Relaxed surfaces of Zn2I3Cl3 (C2)

Miller indices refer to the conventional cell with roughly a = 11.4 Å, b = 5.7 Å, c = 9.4 Å, beta = 115.4°. A slab's termination, or an adsorbate's site, needn't be the most stable one. Unless it was free, the lattice is the bulk crystal's, which may come from another functional.

A (001) slab (12 Cl, 12 I and 8 Zn atoms), relaxed in r2SCAN with the first 18 atoms held:
32
Lattice="5.5308 0 0 0 11.5112 0 0 0 31.6926" pbc="T T F"
Cl 4.248 0 11.493
Cl 1.482 5.756 11.493
Zn 2.77 3.989 12.184
Zn 0.004 9.745 12.184
Cl 1.366 2.235 12.587
Cl 4.132 7.991 12.587
I 4.07 4.62 14.327
I 1.305 10.375 14.327
I 4.007 2.111 15.846
I 1.241 7.867 15.846
I 1.305 5.359 17.366
I 4.07 11.114 17.366
Cl 1.366 1.988 19.105
Cl 4.132 7.743 19.105
Zn 2.77 0.233 19.508
Zn 0.004 5.989 19.508
Cl 4.248 4.223 20.199
Cl 1.482 9.978 20.199
I 4.755 10.049 8.071
I 0.696 1.11 8.327
I 3.8 7.265 8.392
Cl 4.12 3.529 10.403
Cl 1.539 9.37 10.568
Zn 5.53 1.736 10.779
Zn 2.802 7.494 10.792
Zn 0.037 2.484 20.901
Zn 2.764 8.243 20.914
Cl 4.305 0.609 21.125
Cl 1.354 6.45 21.289
I 1.034 2.714 23.301
I 3.461 8.868 23.365
I 1.99 11.44 23.621

A (001) slab (6 Cl, 6 I and 4 Zn atoms), relaxed in r2SCAN with the first 6 atoms held:
16
Lattice="5.5308 0 0 -2.7654 5.7556 0 0 0 30.173" pbc="T T F"
Cl 4.248 0 11.493
Zn 2.77 3.989 12.184
Cl 1.366 2.235 12.587
I -1.46 4.62 14.327
I 4.007 2.111 15.846
I 1.305 5.359 17.366
I 1.571 4.081 7.821
I 0.894 1.273 8.395
Cl -1.374 3.547 10.42
Zn -0.028 1.776 10.866
Cl 1.361 1.997 19.068
Zn 2.759 0.269 19.549
Cl -1.269 4.216 20.131
Zn 0.058 2.508 20.925
Cl 4.164 0.724 21.262
I 1.337 2.977 23.047

A (001) slab (6 Cl, 6 I and 4 Zn atoms), relaxed in r2SCAN with the first 6 atoms held:
16
Lattice="5.5308 0 0 -2.7654 5.7556 0 0 0 30.173" pbc="T T F"
Cl 4.248 0 11.493
Zn 2.77 3.989 12.184
Cl 1.366 2.235 12.587
I -1.46 4.62 14.327
I 4.007 2.111 15.846
I 1.305 5.359 17.366
I 1.761 4.238 7.887
I 0.741 1.284 8.299
Cl -1.309 3.587 10.485
Zn -0.005 1.752 10.812
Cl 1.374 1.991 19.082
Zn 2.776 0.264 19.556
Cl -1.25 4.215 20.159
Zn 0.076 2.501 20.939
Cl 4.178 0.72 21.274
I 1.357 2.944 23.068

A (11-1) slab (18 Cl, 18 I and 12 Zn atoms), relaxed in r2SCAN with the first 18 atoms held:
48
Lattice="9.2627 0 0 0.2538 12.7685 0 0 0 28.3402" pbc="T T F"
Cl 7.862 1 11.827
Cl 7.989 7.385 11.827
Cl 6.343 4.294 12.985
Cl 6.47 10.678 12.985
Zn 6.774 0.048 13.593
Zn 6.901 6.433 13.593
Cl 4.767 1.101 13.948
Cl 4.894 7.485 13.948
Zn 5.017 3.286 14.56
Zn 5.144 9.67 14.56
I 2.719 4.463 14.675
I 2.846 10.847 14.675
I 0.895 2.21 15.124
I 1.022 8.594 15.124
I 8.295 0.013 15.682
I 8.422 6.397 15.682
Cl 6.211 3.429 16.513
Cl 6.338 9.813 16.513
Cl 0.672 11.42 7.113
Cl 8.314 8.215 8.293
Cl 8.076 1.867 8.397
Zn 8.909 10.446 8.708
Cl 6.59 5.136 9.162
Cl 6.782 11.312 9.257
Zn 8.288 3.756 9.534
Zn 6.667 0.701 9.846
Zn 6.909 7.346 9.805
I 4.563 8.488 9.832
I 4.425 1.955 9.923
I 2.795 6.315 10.357
I 2.801 12.468 10.498
I 0.945 10.34 11.035
I 0.948 4.017 11.108
Cl 4.414 0.316 17.452
Cl 4.844 6.672 17.631
Zn 5.131 2.319 18.176
Zn 5.28 8.893 18.313
Zn 3.041 5.663 18.416
Cl 3.171 3.461 18.73
Cl 3.286 9.892 18.68
I 1.028 6.813 19.297
Zn 3.643 12.088 19.308
I 0.978 0.393 19.363
I 8.378 4.369 19.757
I 8.709 10.944 19.812
I 6.623 2.209 20.308
I 6.799 8.722 20.373
Cl 4.877 12.489 21.055

A (11-2) slab (18 Cl, 18 I and 12 Zn atoms), relaxed in r2SCAN with the first 22 atoms held:
48
Lattice="12.1234 0 0 -2.3293 12.5568 0 0 0 25.2849" pbc="T T F"
Cl 10.527 4.751 10.781
Cl 9.362 11.03 10.781
I 1.285 1.855 10.863
I 0.121 8.133 10.863
I 2.738 4.395 11.065
I 1.573 10.674 11.065
Cl 9.217 1.332 11.224
Cl 8.052 7.61 11.224
I 5.267 0.698 11.352
I 4.102 6.976 11.352
Cl 6.9 4.118 11.514
Cl 5.736 10.396 11.514
Zn 9.055 3.488 11.985
Zn 7.891 9.766 11.985
Zn 6.451 6.261 12.158
Zn 5.287 12.54 12.158
Cl 7.907 0.207 14.422
Cl 6.742 6.485 14.422
I 9.624 3.589 14.504
I 8.459 9.867 14.504
I -1.047 6.129 14.706
I -2.212 12.408 14.706
I 6.193 1.352 6.913
I 2.916 11.357 7.091
Cl 2.166 8.433 7.367
Cl -1.602 9.089 7.43
Cl -1.577 12.493 7.547
Cl -0.35 5.791 7.595
I 7.031 7.876 7.56
I 6.908 10.788 7.584
I 7.561 4.971 7.712
Cl 10.343 2.534 7.83
Zn 0.234 7.966 8.26
Zn 10 4.774 8.529
Zn 9.348 10.707 8.468
Zn 0.014 1.662 8.716
Cl 2.902 5.808 14.477
Cl 1.771 12.181 14.51
Cl 4.292 9.483 15.167
I 1.583 2.322 15.518
Cl 5.459 3.258 15.466
Zn 4.938 5.465 15.456
I 0.442 8.584 15.532
Zn 3.798 11.687 15.453
Zn 2.875 7.735 15.736
Zn 4.007 1.472 15.882
Cl 4.3 6.707 17.3
I 5.478 0.241 17.752

A (20-1) slab (18 Cl, 18 I and 12 Zn atoms), relaxed in r2SCAN with the first 22 atoms held:
48
Lattice="9.2627 0 0 -3.3025 10.5572 0 0 0 31.2852" pbc="T T F"
I 6.928 0.8 12.181
I 5.277 6.078 12.181
Cl -0.256 4.162 12.808
Cl -1.907 9.44 12.808
I 3.368 2.584 13.436
I 1.717 7.862 13.436
Zn 1.07 3.228 14.428
Zn -0.581 8.506 14.428
Cl -0.124 1.427 15.199
Cl -1.775 6.706 15.199
I 5.192 3.221 15.643
I 3.541 8.5 15.643
Cl 1.32 4.776 16.086
Cl -0.331 10.055 16.086
Zn 0.965 0.297 16.857
Zn -0.687 5.576 16.857
I 7.055 3.737 17.85
I 5.404 9.016 17.85
Cl 1.522 1.821 18.477
Cl -0.129 7.099 18.477
I 5.146 0.242 19.104
I 3.495 5.521 19.104
Cl 7.108 6.595 7.144
I 1.579 5.172 7.702
I -0.027 10.231 7.71
Zn -0.836 5.73 8.607
Zn 1.373 0.037 9.293
Cl 7.432 3.758 9.448
Cl 5.737 9.111 9.607
I 3.382 5.651 9.901
I 5.159 0.305 9.963
Cl 1.238 1.956 10.394
Cl -0.435 7.12 10.451
Zn 8.407 2.7 11.158
Zn -2.433 7.835 11.222
Zn 2.885 0.956 20.109
Zn 1.186 6.092 20.08
Cl -0.012 4.341 20.828
Cl -1.75 9.731 20.898
I 5.211 6.138 21.337
I 6.966 0.954 21.367
Cl 1.375 7.745 21.689
Cl 3.052 2.403 21.818
Zn -0.785 8.079 22.009
Zn 1.121 3.429 22.674
I 8.725 1.587 23.575
I 7.111 6.699 23.585
Cl 1.699 4.907 24.128
